Relaxed structures from a DFT study of these cases:
- an O vacancy near the interface of amorphous HfO2 on amorphous InGaZn4O7
- an O vacancy with added 2 H near the interface of amorphous HfO2 on amorphous InGaZn4O7

They can include metastable forms and reference structures, such as a clean host or a free molecule. Learned potentials proposed many of the starting structures, and made any amorphous part.

A periodic cell (Ga11H2Hf40In11O156Zn44, charge +4), relaxed in r2SCAN:
264
Lattice="11 0 0 0 11 0 0 0 26.5684" pbc="T T T"
O 4.755 2.873 0.037
O 4.278 8.672 0.084
O 10.858 7.006 0.453
O 2.908 6.46 0.619
In 1.566 2.578 0.825
Zn 7.242 7.081 0.962
O 6.658 8.925 1.187
Zn 0.317 10.966 1.235
O 5.621 0.276 1.31
Zn 5.94 2.19 1.411
O 1.278 4.503 1.446
O 6.135 5.563 1.363
Zn 2.77 8.374 1.455
O 1.085 9.322 1.58
Zn 3.716 0.33 1.796
In 7.623 10.688 1.843
Zn 4.356 6.016 1.971
O 10.919 1.67 2.052
O 7.88 1.673 2.151
Zn 10.703 7.954 2.15
O 2.708 1.854 2.432
O 8.686 7.291 2.471
O 8.979 4.283 2.682
Ga 9.366 2.517 2.782
Zn 6.992 4.514 2.761
O 4.073 7.783 2.848
O 5.533 3.291 2.874
H 8.274 8.036 2.928
Zn 5.49 8.978 2.935
Zn 1.471 5.214 3.19
O 3.439 5.432 3.627
O 0.186 6.635 3.636
Zn 1.029 1.907 3.718
O 4.082 10.543 3.68
In 3.731 3.269 3.811
O 7.008 9.97 3.764
O 10.204 9.287 3.961
In 9.118 5.826 4.156
O 1.706 3.586 4.404
Zn 5.712 0.362 4.478
O 9.961 1.974 4.507
O 2.199 8.46 4.616
O 7.179 4.973 4.668
Ga 3.537 7.031 4.705
Zn 10.246 0.067 4.769
Ga 0.408 8.095 4.802
Zn 8.26 9.105 5.047
Ga 2.841 10.148 5.015
O 1.38 0.423 5.058
O 4.941 2.084 5.128
Zn 6.338 3.429 5.443
O 8.313 7.303 5.597
O 5.109 7.517 5.561
Zn 1.077 4.763 5.922
O 10.097 5.074 5.861
Zn 9.58 3.181 6.119
Zn 6.516 6.221 6.106
O 2.441 6.157 6.23
O 8.985 10.523 6.18
O 6.12 10.915 6.372
Ga 1.239 1.472 6.643
O 0.092 7.962 6.584
O 7.789 2.531 6.71
O 3.492 9.845 6.737
O 5.355 4.581 6.833
Zn 5.372 9.05 6.762
Zn 4.698 1.268 6.872
O 0.484 3.107 6.897
Ga 7.74 0.646 6.998
In 9.458 6.655 7.353
O 2.858 1.305 7.471
Zn 3.732 5.322 7.532
Zn 10.391 9.643 7.487
O 0.104 0.452 7.667
Zn 1.877 7.576 7.666
O 7.623 5.62 7.916
O 6.371 8.388 8.31
In 6.594 3.728 8.402
Ga 2.705 10.552 8.418
O 5.284 2.076 8.525
Zn 0.66 3.944 8.727
O 10.754 5.659 8.694
O 9.428 8.453 8.73
O 1.425 9.21 8.678
O 7.744 0.358 8.78
O 3.46 6.965 8.823
O 2.624 4.218 8.88
Zn 3.33 2.426 9.232
Ga 0.263 0.996 9.443
Zn 4.658 8.402 9.435
In 6.77 6.513 9.609
O 4.209 10.293 9.555
Zn 5.733 0.637 9.719
O 2.055 0.797 9.844
O 10.71 2.667 9.818
In 7.743 9.412 9.787
O 5.353 4.957 9.978
In 0.008 9.011 10.346
Zn 8.276 1.43 10.433
O 7.386 3.201 10.39
Ga 10.341 5.971 10.447
O 10.135 10.919 10.355
In 3.293 5.56 10.461
O 8.483 6.168 10.835
O 6.078 8.057 10.827
O 4.119 2.113 11.023
O 0.652 7.15 10.958
O 6.932 0.019 11.108
Zn 5.592 3.414 11.341
In 3.321 -0.001 11.516
O 8.983 8.904 11.48
Zn 8.462 4.322 11.619
O 10.458 4.604 11.703
Zn 10.808 2.673 11.785
O 1.58 9.797 11.889
O 2.32 4.595 12.081
O 3.74 6.921 12.066
Zn 2.1 7.97 12.153
Zn 9.431 10.673 12.23
O 9.111 1.642 12.265
Zn 2.776 2.667 12.406
Zn 8.324 7.423 12.516
Ga 5.19 7.976 12.55
O 4.709 9.759 12.564
Zn 6.38 10.788 12.945
O 1.034 1.833 12.991
Zn 0.608 5.427 13.074
O 5.152 4.019 13.152
O 3.714 0.957 13.442
O 6.572 7.041 13.374
O 8.2 4.116 13.538
Zn 3.502 5.104 13.633
O 1.387 7.12 13.726
Zn 1.035 10.898 13.69
O 6.548 1.617 13.777
Ga 8.272 2.281 13.83
O 9.553 6.665 13.841
Zn 6.492 5.105 13.922
O 10.213 9.992 13.865
Zn 10.739 8.131 14.273
O 7.146 9.586 14.287
O 2.975 3.215 14.409
O 10.948 4.26 14.627
Zn 4.083 10.268 14.581
Hf 4.818 2.222 14.676
O 4.525 8.206 14.693
O 2.179 9.757 14.861
Hf 1.164 2.704 15.01
O 9.279 1.499 15.155
Hf 9.271 5.248 15.277
Hf 2.577 7.72 15.349
O 3.089 5.763 15.446
Hf 8.74 10.317 15.362
Hf 6.516 7.832 15.488
O 7.248 5.879 15.578
O 0.951 0.885 15.667
O 4.781 0.662 16.009
O 5.111 3.756 16.039
O 0.634 7.947 16.094
O 8.473 8.315 16.073
O 8.194 3.751 16.213
O 7.561 0.411 16.608
O 10.226 9.988 16.641
O 1.884 3.291 16.848
Hf 1.293 10.231 16.836
O 5.348 6.489 16.997
O 5.885 9.045 17.02
Hf 3.406 4.649 17.122
O 9.792 5.975 17.083
O 2.887 8.701 17.149
Hf 8.759 2.055 17.173
Hf 6.586 4.663 17.32
Hf 10.09 7.977 17.402
Hf 5.832 0.01 17.663
O 10.277 3.455 18.032
O 1.941 0.588 18.137
Hf 4.462 7.881 18.138
O 10.114 0.989 18.331
O 7.243 2.773 18.3
O 2.984 6.185 18.421
Hf 0.925 2.215 18.509
O 4.891 4.21 18.506
O 0.364 9.261 18.601
O 7.683 5.791 18.733
O 8.755 8.569 18.896
O 4.656 9.831 18.963
O 7.412 0.142 19.088
Hf 9.605 5.05 19.119
O 5.101 1.421 19.25
O 2.293 3.706 19.283
O 0.243 6.649 19.267
Hf 9.315 10.533 19.529
O 5.551 7.295 19.808
Hf 4.176 3.152 20.066
Hf 1.807 5.569 20.101
Hf 7.622 7.472 20.134
Hf 7.181 1.907 20.27
O 8.633 3.528 20.359
Hf 1.048 8.731 20.352
O 0.609 1.873 20.528
Hf 4.347 10.894 20.592
O 10.913 4.549 20.733
O 2.637 7.455 20.839
O 2.393 10.209 20.809
O 8.933 1.022 20.883
O 8.949 6.27 20.907
O 10.829 10.257 21.009
O 5.891 3.339 21.124
O 3.328 1.609 21.2
O 3.549 4.849 21.292
O 8.357 9.406 21.275
O 6.126 0.465 21.546
Hf 9.996 2.647 21.512
Hf 4.653 7.23 21.649
O 4.81 9.288 21.793
Hf 1.592 0.729 21.946
O 10.997 7.809 21.944
O 6.733 7.744 22.07
O 1.382 5.706 22.338
Hf 10.187 5.778 22.4
Hf 6.728 9.808 22.502
O 7.81 2.456 22.74
O 5.623 5.781 22.802
Hf 9.918 9.812 22.812
O 1.616 2.869 22.904
Hf 6.411 3.96 22.985
O 10.792 0.999 23.064
Hf 2.812 4.359 23.146
O 10.237 3.819 23.203
O 1.145 9.645 23.184
Hf 1.604 7.565 23.314
O 3.63 7.489 23.413
O 8.214 5.379 23.472
O 8.242 10.784 23.533
O 8.904 8.109 23.622
O 4.536 3.285 23.679
O 2.599 0.625 23.881
Hf 7.058 6.992 24.025
O 0.006 6.575 24.349
Hf 7.715 1.468 24.505
Hf 0.309 2.456 24.54
O 6.18 8.931 24.457
O 5.724 0.721 24.832
O 2.485 5.634 24.751
Zn 8.99 4.131 24.914
O 7.023 3.49 25.02
Hf 3.969 1.808 25.062
Hf 1.625 10.317 25.1
O 9.398 2.083 25.225
O 10.476 9.727 25.157
O 5.591 6.21 25.348
O 1.985 8.315 25.255
O 2.228 2.964 25.442
Hf 3.842 7.139 25.445
Hf 9.887 7.841 25.411
O 10.846 4.135 25.736
O 8.134 7.036 25.856
H 8.624 10.426 25.853
O 0.766 0.91 26.139
Hf 5.619 10.044 26.117
Zn 5.803 4.471 26.243
O 7.836 10.852 26.241
O 3.443 0.098 26.3
Hf 1.084 5.598 26.325

A periodic cell (Ga11H2Hf40In11O156Zn44, charge +3, net moment 1 μB), relaxed in r2SCAN:
264
Lattice="11 0 0 0 11 0 0 0 26.5684" pbc="T T T"
O 9.734 9.799 0.011
O 4.501 8.612 0.104
O 3.023 6.473 0.598
O 0.155 7.46 0.621
H 0.817 8.188 0.656
In 1.423 2.605 0.803
Zn 7.391 7.098 1.037
O 6.909 9.004 0.966
O 1.809 9.891 1.108
Zn 10.986 10.921 1.142
O 6.208 5.564 1.246
O 1.309 4.58 1.409
Zn 5.803 1.863 1.462
Zn 3.053 8.39 1.479
O 5.265 10.975 1.546
In 7.974 10.607 1.858
Zn 3.362 0.087 2.046
O 10.796 1.708 1.98
Zn 4.448 5.907 1.977
Zn 10.149 7.804 2.345
O 7.616 1.602 2.408
O 2.562 1.828 2.394
O 5.218 3.408 2.441
Zn 5.635 9.039 2.552
O 8.866 4.181 2.652
Zn 6.879 4.367 2.67
O 8.409 7.202 2.712
Ga 9.213 2.416 2.799
O 4.284 7.755 2.857
Zn 1.45 5.181 3.205
O 3.409 5.423 3.598
Zn 0.927 1.849 3.687
In 3.668 3.207 3.728
O 0.091 6.489 3.652
O 6.97 9.927 3.702
O 10.283 9.132 3.89
O 3.896 10.589 3.909
In 8.967 5.713 4.145
Zn 5.68 0.247 4.366
O 1.665 3.526 4.391
O 9.92 1.882 4.493
O 2.185 8.347 4.485
O 7.018 4.887 4.59
Ga 3.588 7.013 4.626
Zn 10.129 10.938 4.646
Zn 8.195 8.827 4.71
Ga 0.424 7.922 4.793
O 1.221 0.298 5.05
O 4.992 2.075 4.969
Ga 2.696 10.032 5.124
Zn 6.351 3.356 5.465
O 8.257 7.19 5.672
O 5.035 7.384 5.692
Zn 1.021 4.693 5.902
O 10.022 4.966 5.852
O 8.876 10.355 6.05
Zn 9.546 3.07 6.104
Zn 6.489 6.135 6.105
O 2.369 6.105 6.215
O 5.97 10.863 6.36
Ga 1.151 1.355 6.611
O 0.092 7.928 6.58
Zn 4.653 1.343 6.74
O 7.747 2.412 6.689
Zn 5.334 8.993 6.72
O 3.265 9.486 6.826
Ga 7.669 0.499 6.887
O 0.449 3.01 6.902
O 5.32 4.487 6.85
O 2.829 1.124 7.336
In 9.454 6.564 7.332
Zn 10.224 9.579 7.366
Zn 3.686 5.295 7.453
Zn 1.985 7.669 7.553
O 0.037 0.344 7.678
O 7.606 5.52 7.932
O 6.348 8.341 8.299
In 6.559 3.657 8.4
Ga 2.67 10.47 8.421
O 5.21 2.022 8.483
O 7.713 0.272 8.699
Zn 0.638 3.878 8.71
O 10.675 5.556 8.725
O 9.39 8.392 8.715
O 2.601 4.157 8.845
O 3.471 6.908 8.814
O 1.43 9.127 8.795
Zn 3.305 2.371 9.193
Ga 0.246 0.932 9.428
Zn 4.641 8.356 9.396
Zn 5.779 0.528 9.549
O 4.214 10.256 9.526
In 6.744 6.454 9.579
O 2.059 0.788 9.783
In 7.705 9.347 9.76
O 10.731 2.605 9.86
O 5.339 4.901 9.987
In 10.92 8.933 10.274
Zn 8.285 1.378 10.384
O 7.372 3.134 10.377
In 3.284 5.501 10.41
O 10.113 10.878 10.364
Ga 10.291 5.899 10.464
O 6.072 8.008 10.808
O 8.434 6.119 10.86
O 4.042 2.138 11.034
O 0.558 7.114 11.029
O 6.925 0.002 11.054
Zn 5.579 3.363 11.329
In 3.382 0.027 11.466
O 8.93 8.866 11.473
Zn 8.42 4.27 11.627
O 10.428 4.562 11.749
Zn 10.815 2.638 11.824
O 1.639 9.831 11.876
O 2.283 4.608 12.066
O 3.732 6.899 12.054
Zn 2.1 7.978 12.067
Zn 9.363 10.642 12.2
O 9.102 1.633 12.25
Zn 2.758 2.688 12.451
Zn 8.27 7.383 12.514
Ga 5.182 7.984 12.495
O 4.717 9.762 12.521
Zn 6.375 10.798 12.901
Zn 0.6 5.523 13.042
O 1.013 1.824 13.136
O 5.162 4.042 13.115
O 3.75 0.98 13.44
O 6.501 7.06 13.42
Zn 3.54 5.202 13.519
Zn 1.053 10.838 13.53
O 8.195 4.14 13.565
O 6.559 1.63 13.735
O 1.389 7.255 13.706
Ga 8.28 2.3 13.81
O 9.55 6.705 13.835
O 10.218 10.042 13.83
Zn 6.474 5.092 14.017
Zn 10.718 8.185 14.26
O 7.157 9.629 14.266
O 3.006 3.261 14.427
Zn 4.07 10.363 14.615
Hf 4.856 2.276 14.65
O 0.011 4.369 14.658
O 4.486 8.385 14.752
O 2.094 10.008 14.991
O 9.304 1.539 15.129
Hf 1.176 2.81 15.063
Hf 9.303 5.316 15.306
O 3.159 5.926 15.304
Hf 2.548 7.857 15.349
Hf 8.744 10.386 15.333
Hf 6.5 7.901 15.494
O 7.297 5.961 15.612
O 5.25 3.87 15.925
O 4.796 0.766 16.035
O 0.622 7.963 16.085
O 8.466 8.397 16.074
O 8.265 3.812 16.225
O 0.839 1.298 16.27
O 7.568 0.48 16.571
O 10.262 10.065 16.581
O 1.991 3.532 16.834
Hf 3.554 4.803 16.947
O 5.333 6.549 16.977
O 5.882 9.099 17.039
Hf 1.303 10.376 16.975
O 9.825 6.059 17.116
Hf 8.812 2.095 17.168
O 2.863 8.782 17.196
Hf 6.673 4.72 17.352
Hf 10.078 8.078 17.372
Hf 5.861 0.07 17.67
O 10.321 3.528 18.028
Hf 4.456 7.936 18.174
O 10.136 1.041 18.34
Hf 1.01 2.276 18.348
O 7.292 2.828 18.285
O 3.013 6.205 18.309
O 2.061 0.574 18.387
O 4.935 4.252 18.421
O 0.322 9.368 18.608
O 7.718 5.836 18.756
O 8.765 8.642 18.887
O 7.472 0.207 19.041
O 4.671 9.88 18.983
Hf 9.628 5.106 19.128
O 5.143 1.464 19.216
O 2.315 3.712 19.311
O 0.371 6.809 19.341
Hf 9.37 10.587 19.51
O 5.635 7.397 19.812
Hf 4.227 3.201 19.983
Hf 1.92 5.618 20.016
Hf 7.675 7.617 20.213
Hf 7.214 1.938 20.271
O 8.666 3.605 20.328
Hf 1.126 8.706 20.307
O 0.593 2.014 20.443
O 2.82 7.519 20.581
Hf 4.371 10.927 20.608
O 10.961 4.652 20.724
O 8.975 1.043 20.882
O 9.057 6.406 20.893
O 2.438 10.174 21.031
O 10.958 10.341 20.974
O 5.926 3.395 21.058
O 3.388 1.665 21.154
O 3.599 4.935 21.224
O 8.384 9.493 21.272
O 6.166 0.499 21.464
Hf 9.993 2.702 21.503
Hf 4.711 7.341 21.654
Hf 1.608 0.888 21.778
O 4.82 9.384 21.89
O 0.153 7.993 22.007
O 6.775 7.91 22.127
O 1.444 5.842 22.383
Hf 10.285 5.796 22.359
O 7.882 2.514 22.665
O 5.752 5.856 22.672
Hf 6.667 9.979 22.691
Hf 9.886 9.994 22.674
O 10.833 1.08 22.929
O 1.792 2.943 22.901
Hf 6.542 4.017 22.911
Hf 2.933 4.479 23.093
O 10.369 3.874 23.167
O 8.368 5.483 23.382
O 3.583 7.443 23.374
Hf 1.541 7.615 23.507
O 4.651 3.392 23.584
O 8.336 10.897 23.585
O 8.899 8.32 23.681
O 2.38 0.521 23.789
Hf 7.133 7.014 24.019
O 0.31 9.425 24.172
O 5.786 0.529 24.282
Hf 0.493 2.36 24.491
O 6.194 8.859 24.518
O 0.047 6.62 24.551
Hf 7.743 1.525 24.652
Hf 4.102 1.789 24.821
Zn 9.182 4.15 24.832
O 2.575 5.603 24.803
O 7.214 3.596 24.926
O 9.544 2.116 25.128
O 5.694 6.112 25.23
O 2.186 8.319 25.335
Hf 4.018 7.155 25.439
Hf 9.852 8.098 25.368
Hf 1.952 10.374 25.415
O 2.407 2.773 25.492
O 0.11 4.095 25.702
O 3.773 0.054 25.931
O 8.34 6.954 25.854
O 0.756 0.871 26.078
Hf 5.725 10.171 26.104
H 9.047 10.429 26.231
O 7.488 0.325 26.328
O 5.18 2.551 26.288
Zn 5.97 4.376 26.251
Hf 1.209 5.68 26.308

A periodic cell (Ga11H2Hf40In11O156Zn44, charge +3, net moment 1 μB), relaxed in r2SCAN:
264
Lattice="11 0 0 0 11 0 0 0 26.5684" pbc="T T T"
O 4.524 8.587 0.038
Zn 10.023 0.655 0.388
O 9.718 9.62 0.354
O 3.07 6.433 0.542
O 0.308 7.362 0.526
H 0.932 8.125 0.586
H 7.644 0.86 0.711
In 1.67 2.504 0.825
Zn 7.3 7.032 0.926
O 6.896 8.993 0.952
O 2.004 9.791 1.056
Zn 5.272 1.738 1.244
O 6.185 5.473 1.253
O 1.409 4.513 1.355
Zn 3.125 8.298 1.455
O 5.125 10.864 1.575
O 8.62 0.831 1.89
O 0.045 1.858 1.975
Zn 4.465 5.938 1.963
In 8.471 9.716 2.144
Zn 10.329 7.573 2.194
Zn 3.226 10.889 2.174
O 2.798 1.788 2.416
O 5.435 3.081 2.537
O 8.503 7.225 2.513
Zn 6.9 4.259 2.631
Zn 5.602 9.132 2.572
O 8.826 3.998 2.677
Ga 9.414 2.289 2.762
O 4.333 7.736 2.867
Zn 1.499 5.087 3.168
O 3.475 5.37 3.566
O 0.119 6.438 3.607
Zn 1.064 1.781 3.663
O 10.226 9.184 3.708
In 3.793 3.192 3.781
O 7.029 9.885 3.755
O 3.937 10.525 3.995
In 8.929 5.711 4.089
Zn 5.703 0.238 4.397
O 1.742 3.483 4.382
O 2.161 8.331 4.449
O 9.941 1.813 4.508
O 6.99 4.904 4.535
Ga 3.582 6.978 4.629
Ga 0.367 7.959 4.686
Zn 10.186 10.894 4.716
O 5.063 2.047 5.042
O 1.246 0.264 5.06
Zn 7.973 8.912 5.119
Ga 2.696 9.976 5.172
Zn 6.421 3.359 5.487
O 8.235 7.152 5.65
O 5.04 7.38 5.678
O 10.022 4.967 5.785
Zn 1.037 4.691 5.853
Zn 9.582 3.062 6.067
Zn 6.465 6.102 6.111
O 8.911 10.345 6.124
O 2.403 6.095 6.173
O 6.023 10.82 6.379
O 0.067 7.934 6.481
Ga 1.177 1.371 6.606
O 7.787 2.418 6.704
Zn 5.304 8.968 6.748
Zn 4.687 1.305 6.785
O 5.333 4.477 6.849
Ga 7.701 0.523 6.934
O 0.482 3.035 6.879
O 3.256 9.417 6.865
O 2.846 1.075 7.331
In 9.469 6.548 7.311
Zn 10.358 9.565 7.437
Zn 3.688 5.278 7.455
Zn 1.992 7.666 7.51
O 0.016 0.406 7.667
O 7.623 5.509 7.924
O 6.363 8.331 8.295
In 6.568 3.652 8.418
Ga 2.655 10.455 8.441
O 5.218 2.009 8.517
O 7.713 0.285 8.738
Zn 0.652 3.884 8.693
O 10.698 5.566 8.711
O 9.409 8.377 8.716
O 1.334 9.152 8.719
O 2.616 4.15 8.84
O 3.447 6.916 8.806
Zn 3.309 2.365 9.208
Ga 0.239 0.951 9.429
Zn 4.649 8.339 9.394
O 4.197 10.234 9.544
Zn 5.771 0.512 9.59
In 6.762 6.449 9.572
O 2.054 0.782 9.786
In 7.725 9.344 9.757
O 10.751 2.629 9.869
O 5.336 4.912 9.989
In 10.918 8.936 10.312
Zn 8.269 1.391 10.41
O 7.369 3.148 10.407
In 3.274 5.507 10.407
O 10.117 10.888 10.371
Ga 10.304 5.901 10.453
O 6.083 8.011 10.801
O 8.447 6.13 10.861
O 0.579 7.108 11.029
O 4.034 2.14 11.053
O 6.93 10.994 11.084
Zn 5.57 3.379 11.337
In 3.375 0.031 11.483
O 8.94 8.871 11.483
Zn 8.426 4.286 11.641
Zn 10.819 2.653 11.829
O 10.43 4.577 11.758
O 1.629 9.83 11.878
O 2.279 4.619 12.077
O 3.737 6.901 12.062
Zn 2.108 7.979 12.079
Zn 9.347 10.656 12.204
O 9.106 1.649 12.265
Zn 2.752 2.701 12.465
Zn 8.271 7.385 12.515
Ga 5.191 7.99 12.472
O 4.707 9.761 12.539
Zn 6.361 10.807 12.923
Zn 0.599 5.539 13.047
O 5.16 4.051 13.13
O 1.009 1.834 13.153
O 6.495 7.081 13.43
O 3.751 0.987 13.458
Zn 3.545 5.223 13.513
Zn 1.038 10.847 13.533
O 8.196 4.159 13.584
O 1.377 7.278 13.718
O 6.56 1.641 13.754
Ga 8.279 2.317 13.819
O 10.202 10.06 13.841
O 9.54 6.724 13.852
Zn 6.473 5.111 14.021
Zn 10.706 8.205 14.275
O 7.142 9.646 14.293
O 3.002 3.273 14.448
Zn 4.058 10.376 14.635
Hf 4.854 2.289 14.659
O 0.007 4.389 14.676
O 4.471 8.41 14.799
O 2.075 10.026 15.003
O 9.297 1.561 15.148
Hf 1.168 2.825 15.074
Hf 9.298 5.335 15.319
O 3.153 5.946 15.297
Hf 8.735 10.404 15.349
Hf 2.532 7.876 15.362
Hf 6.487 7.922 15.504
O 7.287 5.982 15.623
O 5.249 3.886 15.935
O 4.787 0.785 16.053
O 0.608 7.974 16.106
O 8.454 8.418 16.096
O 8.257 3.838 16.247
O 0.826 1.321 16.293
O 7.56 0.499 16.588
O 10.259 10.083 16.591
O 1.979 3.55 16.849
Hf 3.546 4.817 16.927
O 5.322 6.565 16.988
Hf 1.293 10.397 16.99
O 9.807 6.081 17.136
O 5.876 9.115 17.062
Hf 8.801 2.115 17.178
O 2.842 8.81 17.213
Hf 6.658 4.748 17.358
Hf 10.063 8.101 17.389
Hf 5.849 0.086 17.682
O 10.306 3.549 18.057
Hf 4.438 7.961 18.178
O 7.275 2.849 18.294
O 2.986 6.219 18.289
O 2.052 0.593 18.405
O 10.118 1.06 18.359
Hf 0.996 2.292 18.362
O 4.913 4.276 18.424
O 0.301 9.399 18.636
O 7.702 5.867 18.778
O 8.75 8.677 18.906
O 4.651 9.904 18.995
O 7.456 0.23 19.058
Hf 9.613 5.132 19.146
O 5.116 1.49 19.223
O 2.287 3.729 19.329
O 0.338 6.827 19.357
Hf 9.356 10.617 19.545
O 5.619 7.419 19.807
Hf 4.199 3.225 19.979
Hf 1.906 5.657 19.991
Hf 7.659 7.631 20.207
Hf 7.192 1.972 20.262
Hf 1.11 8.754 20.33
O 8.635 3.639 20.35
O 0.582 2.023 20.462
O 2.807 7.557 20.546
Hf 4.345 10.96 20.615
O 10.93 4.657 20.753
O 8.947 1.093 20.895
O 9.054 6.446 20.91
O 2.418 10.207 21.048
O 10.938 10.383 21.02
O 5.909 3.436 21.053
O 3.372 1.697 21.192
O 3.58 4.971 21.203
O 8.379 9.536 21.301
O 6.145 0.534 21.464
Hf 9.989 2.733 21.498
Hf 4.69 7.383 21.645
Hf 1.583 0.912 21.829
O 4.801 9.416 21.897
O 0.127 8.067 22.04
O 6.768 7.941 22.116
Hf 10.258 5.814 22.381
O 1.407 5.874 22.357
O 7.843 2.553 22.692
O 5.726 5.908 22.674
Hf 6.665 10.001 22.668
Hf 9.871 10.009 22.731
O 1.733 2.951 22.904
Hf 6.494 4.085 22.888
O 10.791 1.116 22.974
Hf 2.882 4.5 23.048
O 10.28 3.868 23.214
O 3.542 7.42 23.335
O 8.325 5.519 23.356
O 4.615 3.431 23.54
Hf 1.493 7.636 23.522
O 8.298 10.921 23.614
O 8.873 8.383 23.749
O 2.397 0.508 23.811
Hf 7.151 7.082 24.028
O 5.766 0.614 24.271
O 0.239 9.468 24.3
Hf 0.388 2.437 24.527
O 0.01 6.65 24.524
O 6.199 8.925 24.506
Hf 7.689 1.603 24.552
Hf 3.992 1.761 24.659
O 2.553 5.598 24.755
O 7.2 3.642 24.943
Zn 9.08 4.372 24.911
O 5.726 6.154 25.239
O 2.213 8.338 25.287
O 9.477 1.9 25.365
O 2.273 2.863 25.412
Hf 4.005 7.141 25.386
Hf 9.85 8.204 25.478
Hf 1.944 10.353 25.563
O 10.893 4.152 25.703
O 8.373 6.907 25.835
O 3.785 0.116 25.916
O 0.757 0.912 26.061
Hf 5.679 10.172 26.139
O 4.839 2.709 26.225
Zn 5.856 4.367 26.211
Hf 1.213 5.576 26.262
O 7.087 0.765 26.445
